Relaxed crystal structures

SrLaFe2O6 (R-3), relaxed in r2SCAN:
{"group": "R-3", "cell": {"a": 5.506, "c": 26.652}, "sites": [["La", "6c", 0, 0, 0.1236], ["Sr", "6c", 0, 0, 0.3736], ["Fe", "3a", 0, 0, 0], ["Fe", "3b", 0, 0, 0.5], ["Fe", "6c", 0, 0, 0.25], ["O", "18f", 0.3226, 0.1921, 0.0416], ["O", "18f", 0.3401, 0.2221, 0.5412]]}

NaFe2O4 (P-1), relaxed in r2SCAN:
{"group": "P-1", "cell": {"a": 5.738, "b": 5.743, "c": 5.926, "alpha": 62.1, "beta": 76.29, "gamma": 75.28}, "sites": [["Na", "2i", 0.4991, 0.2654, 0.2629], ["Fe", "1a", 0, 0, 0], ["Fe", "1b", 0, 0, 0.5], ["Fe", "1c", 0, 0.5, 0], ["Fe", "1g", 0, 0.5, 0.5], ["O", "2i", 0.1751, 0.1584, 0.136], ["O", "2i", 0.1847, 0.1505, 0.631], ["O", "2i", 0.1853, 0.6306, 0.6113], ["O", "2i", 0.1933, 0.6324, 0.1084]]}

CdFeO3 (R3), relaxed in r2SCAN:
{"group": "R3", "cell": {"a": 5.185, "c": 14.625}, "sites": [["Cd", "3a", 0, 0, 0.362], ["Cd", "3a", 0, 0, 0.6292], ["Fe", "3a", 0, 0, 0.1519], ["Fe", "3a", 0, 0, 0.8395], ["O", "9b", 0.3025, 0.032, 0.2322], ["O", "9b", 0.3267, 0.2705, 0.0872]]}

MgFe3O6 (R3), relaxed in r2SCAN:
{"group": "R3", "cell": {"a": 5.01, "c": 13.649}, "sites": [["Mg", "3a", 0, 0, 0.36], ["Fe", "3a", 0, 0, 0.1499], ["Fe", "3a", 0, 0, 0.8552], ["Fe", "3a", 0, 0, 0.6468], ["O", "9b", 0.3154, 0.0052, 0.2516], ["O", "9b", 0.6937, 0.9807, 0.7554]]}

Na2FeO3 (C2), relaxed in r2SCAN:
{"group": "C2", "cell": {"a": 5.267, "b": 9.107, "c": 5.588, "beta": 108.98}, "sites": [["Na", "2a", 0, 0.5, 0], ["Na", "2b", 0, 0.0028, 0.5], ["Na", "2b", 0, 0.3417, 0.5], ["Na", "2b", 0, 0.6577, 0.5], ["Fe", "2a", 0, 0.168, 0], ["Fe", "2a", 0, 0.8333, 0], ["O", "4c", 0.1922, 0.0091, 0.2018], ["O", "4c", 0.2411, 0.3063, 0.2026], ["O", "4c", 0.7726, 0.1841, 0.1976]]}

MgFeO3 (R3), relaxed in r2SCAN:
{"group": "R3", "cell": {"a": 4.998, "c": 13.543}, "sites": [["Mg", "3a", 0, 0, 0.358], ["Mg", "3a", 0, 0, 0.6423], ["Fe", "3a", 0, 0, 0.1533], ["Fe", "3a", 0, 0, 0.8512], ["O", "9b", 0.2953, 0.0049, 0.243], ["O", "9b", 0.3331, 0.2921, 0.0858]]}

Cd2Fe3O8 (C2), relaxed in r2SCAN:
{"group": "C2", "cell": {"a": 10.755, "b": 5.871, "c": 5.017, "beta": 110.33}, "sites": [["Cd", "4c", 0.7194, 0, 0.6659], ["Fe", "2b", 0, 0.0021, 0.5], ["Fe", "2a", 0, 0.2583, 0], ["Fe", "2a", 0, 0.7388, 0], ["O", "4c", 0.0985, 0.2253, 0.3871], ["O", "4c", 0.1033, 0.7857, 0.4054], ["O", "4c", 0.102, 0.0212, 0.9203], ["O", "4c", 0.1075, 0.482, 0.9654]]}

Li5Fe3O8 (P2/m), relaxed in r2SCAN:
{"group": "P2/m", "cell": {"a": 4.98, "b": 5.796, "c": 5.04, "beta": 109.84}, "sites": [["Li", "1b", 0, 0.5, 0], ["Li", "2k", 0, 0.2589, 0.5], ["Li", "1g", 0.5, 0, 0.5], ["Li", "1h", 0.5, 0.5, 0.5], ["Fe", "1a", 0, 0, 0], ["Fe", "2j", 0.5, 0.2621, 0], ["O", "2m", 0.7606, 0, 0.2222], ["O", "2n", 0.7252, 0.5, 0.2481], ["O", "4o", 0.2377, 0.2252, 0.2193]]}

Li5Fe3O8 (P2/m), relaxed in PBE+U:
{"group": "P2/m", "cell": {"a": 5.069, "b": 5.908, "c": 5.128, "beta": 109.93}, "sites": [["Li", "1b", 0, 0.5, 0], ["Li", "2k", 0, 0.2623, 0.5], ["Li", "1g", 0.5, 0, 0.5], ["Li", "1h", 0.5, 0.5, 0.5], ["Fe", "1a", 0, 0, 0], ["Fe", "2j", 0.5, 0.2629, 0], ["O", "2m", 0.7645, 0, 0.2204], ["O", "2n", 0.7229, 0.5, 0.251], ["O", "4o", 0.2372, 0.225, 0.2215]]}
